Relaxed structures from a DFT study of Sc in place of Al paired with Sc in place of Al at the 180° domain wall on (21-30) in wurtzite AlN

They can include metastable forms and reference structures, such as a clean host or a free molecule. Learned potentials proposed many of the starting structures, and made any amorphous part.

The defect with the wall at one place (Al106N108Sc2), relaxed in r2SCAN+rVV10:
216
Lattice="9.9454 0 0 0 8.2116 0 -0.0002 2.931 27.5021" pbc="T T T"
N 2.646 0.241 0.376
N 7.616 0.242 0.377
Al 4.559 0.252 0.381
Al 9.529 0.252 0.382
N 0.158 1.981 0.714
Al 2.072 1.969 0.717
N 5.13 1.982 0.714
Al 7.043 1.97 0.717
N 2.642 5.528 1.396
Al 4.56 5.529 1.403
N 7.613 5.528 1.396
Al 9.532 5.529 1.402
N 0.172 7.277 1.702
Al 2.057 7.272 1.697
N 5.144 7.277 1.707
Al 7.028 7.272 1.698
N 2.655 2.59 2.385
Al 4.544 2.588 2.38
N 7.627 2.59 2.385
Al 9.517 2.588 2.377
N 0.17 4.339 2.717
Al 2.06 4.345 2.715
N 5.142 4.339 2.722
Al 7.032 4.345 2.716
N 2.652 7.868 3.39
Al 4.546 7.869 3.397
N 7.623 7.867 3.392
Al 9.518 7.869 3.389
N 0.165 1.412 3.728
Al 2.062 1.411 3.733
N 5.138 1.413 3.734
Al 7.034 1.412 3.734
N 2.652 4.931 4.408
Al 4.547 4.93 4.412
N 7.624 4.93 4.409
Al 9.52 4.929 4.404
N 0.166 6.688 4.724
Al 2.064 6.691 4.736
N 5.138 6.689 4.741
Al 7.034 6.69 4.739
N 2.652 2 5.422
Al 4.548 1.999 5.424
N 7.624 1.999 5.424
Al 9.521 1.998 5.417
N 0.167 3.754 5.748
Al 2.063 3.758 5.757
N 5.138 3.757 5.762
Al 7.035 3.758 5.759
N 2.655 7.279 6.425
Al 4.55 7.278 6.432
N 7.622 7.279 6.43
Al 9.518 7.279 6.406
N 0.166 0.817 6.76
Al 2.064 0.823 6.769
N 5.138 0.824 6.775
Al 7.034 0.824 6.773
N 2.652 4.346 7.449
N 7.626 4.344 7.45
Al 9.524 4.341 7.434
Al 4.549 4.345 7.452
N 0.166 6.106 7.736
Al 2.062 6.107 7.773
N 5.141 6.104 7.783
Al 7.035 6.103 7.782
Al 9.521 1.399 8.449
N 2.653 1.411 8.46
Al 4.55 1.411 8.466
N 7.624 1.408 8.466
N 0.166 3.146 8.767
Al 2.062 3.167 8.796
N 5.141 3.17 8.802
Al 7.036 3.169 8.799
Al 9.521 6.692 9.414
N 2.664 6.706 9.456
Al 4.551 6.701 9.469
N 7.62 6.689 9.479
N 0.161 8.443 9.814
Al 2.064 8.453 9.816
N 5.143 8.455 9.824
Al 7.038 8.451 9.823
Al 9.524 3.744 10.444
N 2.662 3.748 10.489
Al 4.55 3.752 10.494
N 7.621 3.762 10.493
N 0.222 5.474 10.65
Al 2.093 5.514 10.788
N 5.107 5.52 10.827
Al 6.999 5.515 10.826
Al 4.549 9.05 11.513
N 7.621 9.036 11.523
N 2.659 9.052 11.502
Al 9.523 9.07 11.502
N 0.159 2.603 11.818
Al 2.057 2.592 11.844
N 5.145 2.594 11.856
Al 7.036 2.592 11.852
N 2.623 6.125 12.514
Al 4.546 6.118 12.528
N 7.491 6.1 12.542
Sc 9.566 6.126 12.476
Al 2.089 7.912 12.884
N 5.108 7.885 12.884
Al 7 7.877 12.882
N 0.213 8.032 12.918
Al 9.513 3.136 13.532
N 2.673 3.151 13.544
Al 4.55 3.158 13.558
N 7.615 3.175 13.554
N 0.267 4.804 13.83
Al 2.115 4.909 13.871
N 5.083 4.931 13.907
Al 6.986 4.923 13.922
N 7.616 8.447 14.583
N 2.676 8.479 14.586
Al 4.548 8.474 14.592
Al 9.509 8.528 14.607
N 0.136 2.043 14.922
Al 2.058 2.008 14.894
N 5.132 2.002 14.9
Al 7.045 1.993 14.897
N 2.567 5.543 15.598
Al 4.53 5.55 15.59
N 7.559 5.504 15.608
Sc 9.684 5.522 15.631
Al 2.101 7.333 15.937
N 5.104 7.282 15.926
Al 7.031 7.256 15.922
N 0.204 7.454 15.96
Al 0.25 2.556 16.728
N 2.166 2.578 16.689
Al 5.221 2.599 16.683
N 7.131 2.569 16.686
Al 2.725 4.313 17.041
N 4.634 4.334 17.019
Al 7.693 4.294 17.053
N 9.588 4.224 17.18
N 2.205 7.875 17.734
Al 5.217 7.875 17.714
N 7.136 7.863 17.702
Al 0.284 7.895 17.756
Al 2.766 9.626 18.028
N 4.647 9.63 18.022
Al 7.726 9.607 18.02
N 9.61 9.608 18.068
N 2.158 4.932 18.717
Al 5.232 4.932 18.697
N 7.117 4.93 18.715
Al 0.267 4.912 18.767
Al 2.761 6.687 19.05
N 4.648 6.685 19.043
Al 7.723 6.686 19.03
N 9.62 6.679 19.048
Al 0.263 10.216 19.744
N 2.162 10.214 19.722
Al 5.242 10.213 19.719
N 7.135 10.207 19.716
N 9.617 3.75 20.11
Al 2.754 3.754 20.067
N 4.647 3.757 20.054
Al 7.722 3.753 20.065
Al 0.265 7.273 20.745
N 2.162 7.274 20.739
Al 5.244 7.274 20.733
N 7.139 7.273 20.73
Al 2.751 9.034 21.07
N 4.65 9.033 21.065
Al 7.725 9.033 21.068
N 9.622 9.029 21.082
Al 5.237 4.343 21.746
Al 0.268 4.341 21.777
N 2.165 4.345 21.755
N 7.131 4.343 21.752
Al 2.754 6.103 22.088
N 4.65 6.101 22.082
Al 7.724 6.1 22.084
N 9.621 6.1 22.093
Al 0.265 9.62 22.771
N 2.164 9.622 22.763
Al 5.238 9.62 22.76
N 7.136 9.621 22.761
Al 2.756 3.168 23.098
N 4.65 3.168 23.096
Al 7.726 3.168 23.097
N 9.621 3.165 23.114
Al 0.267 6.69 23.779
N 2.164 6.687 23.777
Al 5.24 6.688 23.772
N 7.136 6.687 23.774
Al 2.756 8.444 24.108
N 4.651 8.445 24.11
Al 7.728 8.443 24.107
N 9.623 8.444 24.117
Al 0.27 3.753 24.8
N 2.16 3.76 24.787
Al 5.242 3.754 24.79
N 7.131 3.76 24.786
Al 2.758 5.512 25.128
N 4.647 5.509 25.121
Al 7.729 5.511 25.127
N 9.619 5.509 25.125
Al 0.272 9.04 25.81
N 2.158 9.034 25.799
Al 5.245 9.04 25.806
N 7.13 9.034 25.798
Al 2.743 10.781 26.104
N 4.661 10.783 26.11
Al 7.713 10.782 26.103
N 9.633 10.782 26.114
Al 0.258 6.13 26.791
N 2.172 6.118 26.793
Al 5.23 6.13 26.788
N 7.144 6.118 26.792
Al 2.744 7.848 27.124
Al 7.716 7.848 27.124
N 4.658 7.859 27.129
N 9.629 7.858 27.13

The defect with the wall at one place (Al106N108Sc2), relaxed in r2SCAN+rVV10:
216
Lattice="9.9454 0 0 0 8.2116 0 -0.0002 2.931 27.5021" pbc="T T T"
N 2.647 0.242 0.377
N 7.618 0.241 0.376
Al 4.561 0.253 0.383
Al 9.531 0.253 0.381
N 0.159 1.982 0.713
Al 2.073 1.97 0.717
N 5.132 1.983 0.714
Al 7.046 1.97 0.717
N 2.643 5.528 1.396
Al 4.561 5.53 1.404
N 7.614 5.527 1.395
Al 9.534 5.53 1.402
N 0.173 7.277 1.702
Al 2.058 7.272 1.698
N 5.145 7.278 1.708
Al 7.029 7.272 1.698
N 2.656 2.59 2.385
Al 4.545 2.588 2.38
N 7.628 2.59 2.385
Al 9.517 2.588 2.377
N 0.17 4.339 2.718
Al 2.06 4.345 2.715
N 5.142 4.34 2.723
Al 7.032 4.345 2.716
N 2.651 7.868 3.391
Al 4.546 7.869 3.398
N 7.622 7.867 3.392
Al 9.518 7.869 3.39
N 0.164 1.412 3.728
Al 2.061 1.411 3.733
N 5.137 1.413 3.734
Al 7.033 1.412 3.734
N 2.651 4.93 4.409
Al 4.546 4.93 4.413
N 7.623 4.93 4.409
Al 9.519 4.929 4.405
N 0.165 6.688 4.726
Al 2.062 6.69 4.738
N 5.136 6.689 4.742
Al 7.033 6.69 4.739
N 2.65 2 5.422
Al 4.546 1.999 5.424
N 7.622 1.999 5.423
Al 9.519 1.998 5.417
N 0.165 3.754 5.749
Al 2.061 3.757 5.758
N 5.136 3.757 5.763
Al 7.033 3.757 5.76
N 2.652 7.278 6.427
Al 4.547 7.277 6.433
N 7.62 7.278 6.43
Al 9.516 7.278 6.407
N 0.163 0.817 6.76
Al 2.061 0.822 6.77
N 5.135 0.824 6.775
Al 7.031 0.823 6.772
Al 9.521 4.34 7.436
N 2.648 4.345 7.451
Al 4.545 4.344 7.453
N 7.623 4.343 7.45
N 0.162 6.106 7.739
Al 2.058 6.106 7.775
N 5.137 6.103 7.784
Al 7.031 6.102 7.782
Al 9.516 1.399 8.448
N 2.649 1.409 8.461
Al 4.545 1.411 8.466
N 7.62 1.408 8.465
N 0.161 3.146 8.769
Al 2.058 3.166 8.798
N 5.135 3.169 8.804
Al 7.031 3.168 8.8
Al 9.516 6.691 9.418
N 2.658 6.704 9.46
Al 4.545 6.699 9.47
N 7.615 6.689 9.478
N 0.156 8.444 9.814
Al 2.059 8.452 9.816
N 5.138 8.453 9.822
Al 7.032 8.45 9.821
Al 9.517 3.744 10.446
N 2.657 3.746 10.492
Al 4.544 3.751 10.497
N 7.614 3.761 10.493
N 0.214 5.473 10.657
Al 2.086 5.51 10.793
N 5.1 5.519 10.83
Al 6.995 5.516 10.825
N 2.654 9.05 11.501
Al 4.543 9.047 11.511
N 7.616 9.037 11.518
Al 9.516 9.072 11.5
N 0.153 2.606 11.825
Al 2.053 2.59 11.851
N 5.14 2.59 11.858
Al 7.032 2.59 11.855
N 2.603 6.12 12.524
Al 4.528 6.114 12.533
N 7.492 6.103 12.538
Sc 9.571 6.119 12.492
Al 2.081 7.913 12.884
N 5.101 7.882 12.882
Al 6.995 7.879 12.878
N 0.205 8.033 12.912
Al 9.513 3.135 13.541
N 2.658 3.141 13.55
Al 4.54 3.155 13.554
N 7.609 3.172 13.557
N 0.251 4.809 13.878
Al 2.108 4.903 13.895
N 5.062 4.928 13.904
Al 6.961 4.92 13.894
N 2.664 8.472 14.584
Al 4.538 8.465 14.588
N 7.611 8.453 14.576
Al 9.511 8.513 14.601
N 0.153 2.033 14.945
Al 2.046 2.005 14.931
N 5.146 2.003 14.923
Al 7.03 2.002 14.928
N 2.611 5.52 15.625
Al 4.52 5.526 15.624
N 7.495 5.508 15.599
Sc 9.562 5.508 15.667
Al 2.099 7.309 15.928
N 5.082 7.284 15.926
Al 6.999 7.275 15.905
N 0.197 7.422 15.948
N 2.655 2.582 16.602
Al 4.559 2.602 16.599
N 7.606 2.59 16.611
Al 9.53 2.575 16.642
Al 6.997 4.314 16.948
Al 2.102 4.306 16.989
N 5.087 4.341 16.962
N 0.211 4.226 17.101
Al 0.287 7.899 17.74
N 2.2 7.869 17.725
Al 5.218 7.877 17.71
N 7.131 7.853 17.69
N 4.671 9.615 18.045
Al 7.702 9.582 18.05
Al 2.759 9.602 18.054
N 9.611 9.594 18.08
Al 5.216 4.941 18.742
N 7.138 4.93 18.72
Al 0.297 4.926 18.8
N 2.215 4.947 18.757
Al 2.778 6.693 19.05
N 4.657 6.695 19.047
Al 7.733 6.676 19.018
N 9.628 6.68 19.038
Al 0.271 10.218 19.727
N 2.165 10.219 19.722
Al 5.251 10.212 19.718
N 7.137 10.211 19.721
N 4.657 3.749 20.068
N 9.621 3.75 20.098
Al 2.772 3.756 20.071
Al 7.731 3.757 20.05
Al 0.272 7.281 20.739
N 2.168 7.282 20.738
Al 5.254 7.282 20.736
N 7.15 7.276 20.722
Al 2.758 9.038 21.074
N 4.656 9.037 21.07
Al 7.735 9.034 21.07
N 9.63 9.036 21.078
N 7.142 4.343 21.747
Al 0.274 4.341 21.773
N 2.171 4.344 21.759
Al 5.25 4.343 21.755
Al 2.759 6.104 22.085
N 4.658 6.103 22.081
Al 7.732 6.102 22.078
N 9.63 6.102 22.086
Al 0.272 9.622 22.768
N 2.17 9.626 22.765
Al 5.244 9.622 22.762
N 7.142 9.622 22.76
Al 2.762 3.171 23.101
N 4.657 3.17 23.1
Al 7.732 3.17 23.095
N 9.627 3.166 23.11
Al 0.273 6.691 23.775
N 2.17 6.689 23.776
Al 5.246 6.69 23.771
N 7.142 6.687 23.77
Al 2.761 8.445 24.108
N 4.656 8.446 24.112
Al 7.733 8.444 24.106
N 9.628 8.445 24.115
Al 0.274 3.755 24.798
N 2.164 3.761 24.789
Al 5.247 3.755 24.793
N 7.136 3.761 24.785
Al 2.762 5.513 25.128
N 4.651 5.511 25.12
Al 7.734 5.513 25.125
N 9.624 5.511 25.122
Al 0.276 9.04 25.808
N 2.162 9.035 25.799
Al 5.249 9.04 25.807
N 7.134 9.034 25.797
Al 2.746 10.782 26.105
N 4.665 10.784 26.112
Al 7.717 10.782 26.102
N 9.636 10.783 26.113
Al 0.261 6.131 26.789
N 2.175 6.119 26.793
Al 5.233 6.131 26.789
N 7.147 6.118 26.791
Al 2.747 7.849 27.125
Al 7.719 7.848 27.123
N 4.66 7.86 27.13
N 9.632 7.859 27.129
